Relaxed point defects in YIn5B6O18 (P-3)

Each is one defect in a periodic cell, named by the atoms that it adds and removes. Nearby atoms may have rearranged, and its site needn't be the most stable one. Unless it was free, the lattice is the bulk crystal's, which may come from another functional.

One O vacancy (B24In20O71Y4), relaxed in r2SCAN:
119
Lattice="-9.7219 0 0 4.8609 -8.4194 0 -14.5828 8.4194 15.7166" pbc="T T T"
Y -0.005 -8.413 0.009
Y -7.255 -4.149 0.029
B -2.421 -6.979 1.427
O 1.072 -6.972 1.408
B 2.444 -7.003 1.441
O -3.796 -6.947 1.408
O -6.56 -5.83 1.411
O -1.699 -5.812 1.396
O -4.248 -3.973 1.388
O 0.662 -4.014 1.409
O -1.359 -2.753 1.418
B 0.018 -2.801 1.431
O -8.979 -1.635 1.373
O -4.12 -1.603 1.429
O -6.64 0.227 1.418
O -1.751 0.211 1.43
O -6.256 -2.678 1.475
B -4.886 -2.748 1.47
In -4.845 -5.571 2.693
In 0.017 -5.61 2.71
In -2.396 -1.395 2.721
In -7.381 -1.273 2.816
O -7.945 -5.409 3.991
O -3.1 -5.406 3.972
B -7.269 -4.205 3.999
O -5.892 -4.205 4.004
B -2.406 -4.216 3.994
O -1.03 -4.205 3.989
O -7.97 -3.019 4.016
O -3.093 -3.018 3.998
O -10.257 -1.185 3.987
O -5.526 -1.191 4.013
B -9.604 0.003 3.999
B -4.836 0 3.999
O -3.452 0.003 3.999
O -10.271 1.182 4.008
O -5.532 1.187 3.982
In -7.382 1.27 5.181
In -9.701 -2.85 5.309
In -4.845 -2.811 5.288
In -12.126 1.396 5.286
O -6.261 2.738 6.517
B -14.608 2.754 6.545
O -9.052 -4.467 6.579
O -4.166 -4.431 6.564
O -11.45 -2.617 6.564
O -6.598 -2.629 6.579
B -12.137 -1.422 6.567
O -8.658 -1.418 6.563
B -7.279 -1.434 6.581
O -3.791 -1.418 6.572
O -11.44 -0.232 6.551
O -6.594 -0.242 6.566
O -13.887 1.577 6.555
O -9.022 1.603 6.601
O -11.091 2.791 6.565
B -9.711 2.794 6.577
In -7.274 4.164 7.832
In -9.713 -0.013 7.864
In -4.857 -0.014 7.852
In -12.158 4.183 7.86
O -13.193 -2.831 9.132
B -9.719 -2.82 9.139
O -8.341 -2.819 9.139
B -4.848 -2.825 9.136
O -10.406 -1.626 9.14
O -5.537 -1.629 9.143
O -12.833 0.194 9.138
O -7.97 0.195 9.143
O -15.626 1.392 9.141
B -12.146 1.387 9.146
O -10.769 1.39 9.147
B -7.282 1.39 9.142
O -12.837 2.579 9.148
O -7.971 2.582 9.148
O -15.269 4.406 9.137
O -10.407 4.403 9.139
In -12.148 -1.414 10.426
In -7.284 -1.411 10.43
In -14.579 2.8 10.43
In -9.715 2.799 10.431
O -13.882 -1.19 11.719
O -9.026 -1.191 11.718
O -15.953 -0.007 11.723
B -14.575 0 11.72
O -11.098 -0.003 11.723
B -9.72 0.001 11.721
O -13.892 1.196 11.722
O -9.03 1.194 11.724
O -16.314 3.02 11.718
O -11.454 3.02 11.721
O -18.386 4.202 11.72
B -17.009 4.209 11.716
O -13.527 4.203 11.718
B -12.149 4.209 11.719
O -16.324 5.404 11.718
O -11.465 5.405 11.72
In -16.998 1.412 13.003
In -12.152 1.42 13.012
In -19.439 5.616 12.994
In -14.58 5.615 13.001
O -17.645 -0.178 14.314
O -12.794 -0.171 14.325
O -10.436 1.646 14.308
O -15.286 1.651 14.313
B -19.434 2.814 14.28
O -18.059 2.77 14.316
B -14.568 2.827 14.296
O -13.193 2.798 14.335
O -20.082 4.027 14.312
O -15.234 4.032 14.319
O -17.737 5.87 14.304
O -12.876 5.861 14.305
B -21.867 7.024 14.28
O -20.493 6.967 14.321
B -17.009 7.036 14.28
O -15.635 6.984 14.312
Y -19.432 0.011 15.71
Y -17.024 4.243 15.712
